Relaxed structures from a DFT study of the reaction SiH2Cl2(g) → SiHCl2* + H* (dissociative adsorption) at two neighbouring atoms of a step's edge (bare Si and bare Si) on otherwise H-covered Si(001)-2×1 with unrebonded SB steps

They can include metastable forms and reference structures, such as a clean host or a free molecule. Learned potentials proposed many of the starting structures, and made any amorphous part.

A slab (Cl2H100Si205), relaxed in r2SCAN+rVV10 with the first 128 atoms held:
307
Lattice="15.3748 0 0 0 30.7495 0 0 0 25" pbc="T T F"
H 1.922 0.789 6
H 5.766 0.789 6
H 9.609 0.789 6
H 13.453 0.789 6
H 1.922 3.055 6
H 5.766 3.055 6
H 9.609 3.055 6
H 13.453 3.055 6
H 1.922 4.633 6
H 5.766 4.633 6
H 9.609 4.633 6
H 13.453 4.633 6
H 1.922 6.899 6
H 5.766 6.899 6
H 9.609 6.899 6
H 13.453 6.899 6
H 1.922 8.476 6
H 5.766 8.476 6
H 9.609 8.476 6
H 13.453 8.476 6
H 1.922 10.742 6
H 5.766 10.742 6
H 9.609 10.742 6
H 13.453 10.742 6
H 1.922 12.32 6
H 5.766 12.32 6
H 9.609 12.32 6
H 13.453 12.32 6
H 1.922 14.586 6
H 5.766 14.586 6
H 9.609 14.586 6
H 13.453 14.586 6
H 1.922 16.164 6
H 5.766 16.164 6
H 9.609 16.164 6
H 13.453 16.164 6
H 1.922 18.43 6
H 5.766 18.43 6
H 9.609 18.43 6
H 13.453 18.43 6
H 1.922 20.007 6
H 5.766 20.007 6
H 9.609 20.007 6
H 13.453 20.007 6
H 1.922 22.273 6
H 5.766 22.273 6
H 9.609 22.273 6
H 13.453 22.273 6
H 1.922 23.851 6
H 5.766 23.851 6
H 9.609 23.851 6
H 13.453 23.851 6
H 1.922 26.117 6
H 5.766 26.117 6
H 9.609 26.117 6
H 13.453 26.117 6
H 1.922 27.695 6
H 5.766 27.695 6
H 9.609 27.695 6
H 13.453 27.695 6
H 1.922 29.961 6
H 5.766 29.961 6
H 9.609 29.961 6
H 13.453 29.961 6
Si 1.922 1.922 6.968
Si 5.766 1.922 6.968
Si 9.609 1.922 6.968
Si 13.453 1.922 6.968
Si 1.922 5.766 6.968
Si 5.766 5.766 6.968
Si 9.609 5.766 6.968
Si 13.453 5.766 6.968
Si 1.922 9.609 6.968
Si 5.766 9.609 6.968
Si 9.609 9.609 6.968
Si 13.453 9.609 6.968
Si 1.922 13.453 6.968
Si 5.766 13.453 6.968
Si 9.609 13.453 6.968
Si 13.453 13.453 6.968
Si 1.922 17.297 6.968
Si 5.766 17.297 6.968
Si 9.609 17.297 6.968
Si 13.453 17.297 6.968
Si 1.922 21.14 6.968
Si 5.766 21.14 6.968
Si 9.609 21.14 6.968
Si 13.453 21.14 6.968
Si 1.922 24.984 6.968
Si 5.766 24.984 6.968
Si 9.609 24.984 6.968
Si 13.453 24.984 6.968
Si 1.922 28.828 6.968
Si 5.766 28.828 6.968
Si 9.609 28.828 6.968
Si 13.453 28.828 6.968
Si 0 1.922 8.327
Si 3.844 1.922 8.327
Si 7.687 1.922 8.327
Si 11.531 1.922 8.327
Si 0 5.766 8.327
Si 3.844 5.766 8.327
Si 7.687 5.766 8.327
Si 11.531 5.766 8.327
Si 0 9.609 8.327
Si 3.844 9.609 8.327
Si 7.687 9.609 8.327
Si 11.531 9.609 8.327
Si 0 13.453 8.327
Si 3.844 13.453 8.327
Si 7.687 13.453 8.327
Si 11.531 13.453 8.327
Si 0 17.297 8.327
Si 3.844 17.297 8.327
Si 7.687 17.297 8.327
Si 11.531 17.297 8.327
Si 0 21.14 8.327
Si 3.844 21.14 8.327
Si 7.687 21.14 8.327
Si 11.531 21.14 8.327
Si 0 24.984 8.327
Si 3.844 24.984 8.327
Si 7.687 24.984 8.327
Si 11.531 24.984 8.327
Si 0 28.828 8.327
Si 3.844 28.828 8.327
Si 7.687 28.828 8.327
Si 11.531 28.828 8.327
Si 0 0.002 9.624
Si 3.844 0.002 9.624
Si 7.687 0.002 9.624
Si 11.531 0.002 9.624
Si 0.007 7.685 9.621
Si 3.847 7.686 9.625
Si 7.686 7.686 9.624
Si 11.529 7.686 9.625
Si 0.003 3.843 9.744
Si 3.844 3.844 9.745
Si 7.686 3.843 9.743
Si 11.531 3.843 9.745
Si 3.872 11.516 9.72
Si 7.663 11.51 9.717
Si 11.54 11.517 9.712
Si 15.368 11.514 9.713
Si 3.875 15.37 9.69
Si 7.654 15.371 9.692
Si 11.547 15.368 9.688
Si 15.362 15.367 9.689
Si 3.877 19.219 9.68
Si 7.647 19.22 9.678
Si 11.563 19.218 9.682
Si 15.343 19.219 9.681
Si 3.863 23.066 9.686
Si 7.666 23.066 9.686
Si 11.55 23.066 9.687
Si 15.354 23.066 9.687
Si 3.86 26.924 9.714
Si 7.67 26.924 9.714
Si 11.548 26.924 9.714
Si 15.358 26.924 9.714
Si 1.922 0.021 10.932
Si 5.765 0.007 10.932
Si 9.609 0.021 10.932
Si 13.453 0.005 10.932
Si 1.926 7.667 10.933
Si 5.767 7.686 10.937
Si 9.606 7.671 10.934
Si 13.459 7.67 10.922
Si 9.602 19.231 10.945
Si 1.929 15.326 10.996
Si 9.609 15.345 10.998
Si 1.922 19.218 10.954
Si 1.921 23.109 10.994
Si 9.607 23.114 10.994
Si 9.607 3.841 11.149
Si 13.456 3.837 11.146
Si 1.929 11.445 11.055
Si 9.606 11.452 11.051
Si 13.453 11.494 11.122
Si 5.768 15.361 11.125
Si 13.445 15.39 11.102
Si 5.761 19.218 11.124
Si 13.455 19.222 11.12
Si 5.764 23.053 11.099
Si 13.452 23.052 11.099
Si 5.765 26.92 11.14
Si 13.453 26.919 11.14
Si 1.922 26.994 11.052
Si 9.608 26.996 11.051
Si 1.923 3.843 11.153
Si 5.765 3.845 11.151
Si 5.77 11.541 11.162
Si 1.94 13.383 12.34
Si 9.445 13.378 12.349
Si 1.925 17.286 12.268
Si 9.59 17.306 12.262
Si 1.921 21.15 12.267
Si 9.604 21.157 12.268
Si 1.921 25.054 12.334
Si 9.607 25.059 12.334
Si 1.922 1.831 12.416
Si 5.765 1.826 12.411
Si 9.609 1.831 12.416
Si 13.454 1.823 12.411
Si 1.926 5.856 12.416
Si 5.767 5.863 12.411
Si 9.601 5.853 12.409
Si 13.461 5.853 12.404
Si 1.927 9.488 12.401
Si 5.77 9.512 12.408
Si 9.599 9.497 12.404
Si 13.465 9.489 12.396
Si 1.922 28.949 12.399
Si 5.765 28.935 12.407
Si 13.453 28.934 12.408
Si 9.609 28.951 12.399
Si 13.491 13.441 12.492
Si 5.767 17.294 12.513
Si 13.459 17.301 12.523
Si 5.764 21.144 12.519
Si 13.452 21.144 12.523
Si 5.764 24.957 12.495
Si 13.452 24.957 12.496
Si 5.856 13.478 12.562
Si 11.398 13.747 13.517
Si 0 1.209 13.629
Si 3.845 1.21 13.629
Si 7.686 1.211 13.628
Si 11.532 1.211 13.628
Si 0.002 6.474 13.628
Si 3.847 6.479 13.629
Si 7.686 6.478 13.63
Si 11.532 6.456 13.609
Si 0.006 8.885 13.625
Si 3.85 8.891 13.625
Si 7.683 8.893 13.633
Si 11.537 8.861 13.585
Si 0.001 29.547 13.624
Si 3.843 29.548 13.624
Si 7.688 29.549 13.624
Si 11.53 29.549 13.624
Si 11.415 17.356 13.731
Si 0.095 13.478 13.792
Si 3.807 13.476 13.763
Si 0.116 17.297 13.764
Si 3.738 17.297 13.759
Si 7.788 17.278 13.763
Si 0.11 21.139 13.761
Si 3.732 21.139 13.76
Si 7.793 21.139 13.762
Si 11.417 21.157 13.758
Si 0.07 24.957 13.768
Si 3.771 24.957 13.768
Si 7.755 24.96 13.768
Si 11.458 24.967 13.767
Si 7.77 13.215 13.969
H 3.751 12.269 14.648
H 0.087 26.174 14.64
H 3.754 26.175 14.639
H 7.771 26.177 14.639
H 11.444 26.189 14.632
H 0.101 12.254 14.652
H 10.661 12.383 14.752
Si 8.345 15.314 14.938
H 3.847 1.739 15.025
H 7.684 1.739 15.025
H 11.535 1.739 15.024
H 15.371 1.738 15.025
H 3.848 5.948 15.025
H 7.688 5.939 15.023
H 15.37 5.945 15.024
H 11.537 5.952 15.015
H 11.569 9.348 14.993
H -0.001 9.419 15.018
H 3.836 9.418 15.021
H 7.691 9.413 15.031
Si 0.729 15.394 15.008
Si 3.142 15.38 14.991
Si 10.757 15.467 14.962
Si 0.72 19.22 14.98
Si 3.127 19.217 14.977
Si 8.391 19.209 14.974
Si 10.799 19.248 14.983
Si 0.716 23.05 14.996
Si 3.127 23.049 14.995
Si 8.399 23.052 14.994
Si 10.811 23.063 14.996
H 0.008 29.018 15.019
H 3.836 29.019 15.019
H 7.695 29.019 15.019
H 11.523 29.02 15.019
H 9.871 10.469 16.145
Si 10.572 11.758 16.151
H 11.428 15.379 16.29
H 0.189 15.411 16.399
H 3.67 15.411 16.386
H 7.893 15.454 16.356
H 0.181 19.218 16.372
H 3.662 19.22 16.371
H 7.864 19.225 16.371
H 11.347 19.23 16.371
H 0.179 23.031 16.389
H 3.663 23.031 16.388
H 7.865 23.036 16.388
H 11.348 23.038 16.388
Cl 12.536 11.538 16.671
Cl 9.693 13.02 17.475

A slab (Cl2H100Si205, net moment 2 μB), relaxed in r2SCAN+rVV10 with the first 128 atoms held:
307
Lattice="15.3748 0 0 0 30.7495 0 0 0 25" pbc="T T F"
H 1.922 0.789 6
H 5.766 0.789 6
H 9.609 0.789 6
H 13.453 0.789 6
H 1.922 3.055 6
H 5.766 3.055 6
H 9.609 3.055 6
H 13.453 3.055 6
H 1.922 4.633 6
H 5.766 4.633 6
H 9.609 4.633 6
H 13.453 4.633 6
H 1.922 6.899 6
H 5.766 6.899 6
H 9.609 6.899 6
H 13.453 6.899 6
H 1.922 8.476 6
H 5.766 8.476 6
H 9.609 8.476 6
H 13.453 8.476 6
H 1.922 10.742 6
H 5.766 10.742 6
H 9.609 10.742 6
H 13.453 10.742 6
H 1.922 12.32 6
H 5.766 12.32 6
H 9.609 12.32 6
H 13.453 12.32 6
H 1.922 14.586 6
H 5.766 14.586 6
H 9.609 14.586 6
H 13.453 14.586 6
H 1.922 16.164 6
H 5.766 16.164 6
H 9.609 16.164 6
H 13.453 16.164 6
H 1.922 18.43 6
H 5.766 18.43 6
H 9.609 18.43 6
H 13.453 18.43 6
H 1.922 20.007 6
H 5.766 20.007 6
H 9.609 20.007 6
H 13.453 20.007 6
H 1.922 22.273 6
H 5.766 22.273 6
H 9.609 22.273 6
H 13.453 22.273 6
H 1.922 23.851 6
H 5.766 23.851 6
H 9.609 23.851 6
H 13.453 23.851 6
H 1.922 26.117 6
H 5.766 26.117 6
H 9.609 26.117 6
H 13.453 26.117 6
H 1.922 27.695 6
H 5.766 27.695 6
H 9.609 27.695 6
H 13.453 27.695 6
H 1.922 29.961 6
H 5.766 29.961 6
H 9.609 29.961 6
H 13.453 29.961 6
Si 1.922 1.922 6.968
Si 5.766 1.922 6.968
Si 9.609 1.922 6.968
Si 13.453 1.922 6.968
Si 1.922 5.766 6.968
Si 5.766 5.766 6.968
Si 9.609 5.766 6.968
Si 13.453 5.766 6.968
Si 1.922 9.609 6.968
Si 5.766 9.609 6.968
Si 9.609 9.609 6.968
Si 13.453 9.609 6.968
Si 1.922 13.453 6.968
Si 5.766 13.453 6.968
Si 9.609 13.453 6.968
Si 13.453 13.453 6.968
Si 1.922 17.297 6.968
Si 5.766 17.297 6.968
Si 9.609 17.297 6.968
Si 13.453 17.297 6.968
Si 1.922 21.14 6.968
Si 5.766 21.14 6.968
Si 9.609 21.14 6.968
Si 13.453 21.14 6.968
Si 1.922 24.984 6.968
Si 5.766 24.984 6.968
Si 9.609 24.984 6.968
Si 13.453 24.984 6.968
Si 1.922 28.828 6.968
Si 5.766 28.828 6.968
Si 9.609 28.828 6.968
Si 13.453 28.828 6.968
Si 0 1.922 8.327
Si 3.844 1.922 8.327
Si 7.687 1.922 8.327
Si 11.531 1.922 8.327
Si 0 5.766 8.327
Si 3.844 5.766 8.327
Si 7.687 5.766 8.327
Si 11.531 5.766 8.327
Si 0 9.609 8.327
Si 3.844 9.609 8.327
Si 7.687 9.609 8.327
Si 11.531 9.609 8.327
Si 0 13.453 8.327
Si 3.844 13.453 8.327
Si 7.687 13.453 8.327
Si 11.531 13.453 8.327
Si 0 17.297 8.327
Si 3.844 17.297 8.327
Si 7.687 17.297 8.327
Si 11.531 17.297 8.327
Si 0 21.14 8.327
Si 3.844 21.14 8.327
Si 7.687 21.14 8.327
Si 11.531 21.14 8.327
Si 0 24.984 8.327
Si 3.844 24.984 8.327
Si 7.687 24.984 8.327
Si 11.531 24.984 8.327
Si 0 28.828 8.327
Si 3.844 28.828 8.327
Si 7.687 28.828 8.327
Si 11.531 28.828 8.327
Si 0 0.002 9.624
Si 3.844 0.002 9.624
Si 7.687 0.002 9.624
Si 11.531 0.001 9.624
Si 0.002 7.686 9.624
Si 3.844 7.686 9.625
Si 7.688 7.686 9.624
Si 11.531 7.686 9.625
Si 0.002 3.843 9.744
Si 3.843 3.844 9.746
Si 7.687 3.843 9.745
Si 11.53 3.843 9.745
Si 3.86 11.514 9.716
Si 7.672 11.514 9.716
Si 11.547 11.514 9.716
Si 15.357 11.514 9.716
Si 3.861 15.372 9.686
Si 7.662 15.372 9.684
Si 11.555 15.37 9.687
Si 15.357 15.374 9.684
Si 3.878 19.218 9.683
Si 7.655 19.217 9.684
Si 11.565 19.217 9.684
Si 15.34 19.218 9.683
Si 3.864 23.065 9.686
Si 7.667 23.065 9.686
Si 11.551 23.065 9.686
Si 15.355 23.065 9.686
Si 3.861 26.923 9.714
Si 7.67 26.923 9.714
Si 11.548 26.923 9.714
Si 15.358 26.923 9.714
Si 1.922 0.02 10.932
Si 5.766 0.006 10.932
Si 9.609 0.019 10.932
Si 13.453 0.005 10.932
Si 1.922 7.667 10.933
Si 5.766 7.68 10.933
Si 9.609 7.666 10.933
Si 13.455 7.679 10.932
Si 1.921 15.328 10.994
Si 9.607 15.328 10.983
Si 1.921 19.217 10.954
Si 9.61 19.213 10.958
Si 1.922 23.109 10.995
Si 9.609 23.108 10.993
Si 13.455 3.84 11.148
Si 1.921 11.444 11.054
Si 9.61 11.444 11.056
Si 5.767 11.517 11.14
Si 13.451 11.517 11.142
Si 5.763 15.385 11.1
Si 13.457 15.384 11.099
Si 5.766 19.216 11.126
Si 13.452 19.214 11.128
Si 5.765 23.05 11.1
Si 13.453 23.05 11.1
Si 5.765 26.918 11.14
Si 13.453 26.918 11.14
Si 1.922 26.993 11.052
Si 9.609 26.993 11.052
Si 1.922 3.843 11.154
Si 5.766 3.843 11.152
Si 9.608 3.841 11.152
Si 1.919 13.384 12.337
Si 9.606 13.383 12.337
Si 1.921 17.286 12.269
Si 9.612 17.276 12.272
Si 1.922 21.149 12.268
Si 9.609 21.149 12.267
Si 1.922 25.054 12.334
Si 9.609 25.053 12.333
Si 1.922 1.83 12.416
Si 5.766 1.825 12.412
Si 9.609 1.829 12.416
Si 13.453 1.824 12.411
Si 1.922 5.856 12.417
Si 5.766 5.862 12.413
Si 9.606 5.852 12.414
Si 13.458 5.856 12.407
Si 1.921 9.488 12.401
Si 5.765 9.502 12.407
Si 9.61 9.487 12.402
Si 13.458 9.5 12.407
Si 1.922 28.949 12.399
Si 5.765 28.934 12.407
Si 9.609 28.948 12.399
Si 13.453 28.933 12.408
Si 5.762 13.475 12.502
Si 13.458 13.477 12.5
Si 5.767 17.291 12.525
Si 13.45 17.288 12.528
Si 5.766 21.141 12.522
Si 13.453 21.141 12.522
Si 5.765 24.955 12.496
Si 13.453 24.955 12.496
Si -0.001 1.209 13.629
Si 3.845 1.21 13.629
Si 7.687 1.209 13.629
Si 11.532 1.209 13.628
Si 0 6.475 13.63
Si 3.845 6.477 13.63
Si 7.687 6.478 13.631
Si 11.534 6.462 13.62
Si 0.001 8.887 13.628
Si 3.844 8.889 13.625
Si 7.687 8.891 13.625
Si 11.536 8.868 13.61
Si 0.001 29.547 13.624
Si 3.843 29.548 13.624
Si 7.688 29.547 13.624
Si 11.531 29.547 13.624
Si 7.76 13.536 13.741
Si 11.458 13.548 13.725
Si 0.072 13.476 13.778
Si 3.769 13.479 13.773
Si 0.111 17.295 13.763
Si 3.733 17.296 13.762
Si 7.801 17.297 13.762
Si 11.418 17.296 13.771
Si 0.111 21.138 13.761
Si 3.733 21.138 13.761
Si 7.798 21.141 13.76
Si 11.42 21.145 13.761
Si 0.071 24.956 13.769
Si 3.772 24.956 13.768
Si 7.758 24.958 13.768
Si 11.46 24.96 13.768
H 0.092 12.258 14.648
H 3.75 12.261 14.643
H 0.087 26.173 14.64
H 3.756 26.173 14.64
H 7.775 26.177 14.637
H 11.443 26.181 14.635
H 3.847 1.738 15.025
H 7.684 1.738 15.025
H 11.534 1.738 15.025
H 15.371 1.738 15.025
H 3.848 5.948 15.026
H 11.535 5.944 15.021
H 15.37 5.944 15.025
H 7.686 5.951 15.028
H 0.004 9.417 15.023
H 3.838 9.418 15.02
H 7.692 9.426 15.021
H 11.544 9.361 15.019
Si 0.716 15.387 15.002
Si 3.128 15.388 15
Si 8.404 15.391 15.018
Si 10.81 15.387 15.02
Si 0.718 19.217 14.98
Si 3.126 19.217 14.979
Si 8.406 19.221 14.979
Si 10.813 19.226 14.979
Si 0.716 23.048 14.996
Si 3.127 23.048 14.996
Si 8.404 23.052 14.996
Si 10.814 23.054 14.996
H 0.008 29.018 15.019
H 3.836 29.018 15.019
H 7.695 29.018 15.019
H 11.523 29.018 15.019
H 9.923 11.376 15.237
H 0.181 15.408 16.395
H 3.667 15.406 16.391
H 7.84 15.433 16.397
H 11.364 15.399 16.405
H 0.182 19.219 16.373
H 3.663 19.218 16.372
H 7.867 19.221 16.371
H 11.348 19.228 16.373
H 0.18 23.03 16.389
H 3.663 23.031 16.389
H 7.867 23.032 16.388
H 11.351 23.034 16.389
Si 10.311 11.303 16.657
Cl 12.312 11.69 16.844
H 10.03 9.996 17.275
Cl 9.251 12.737 17.659
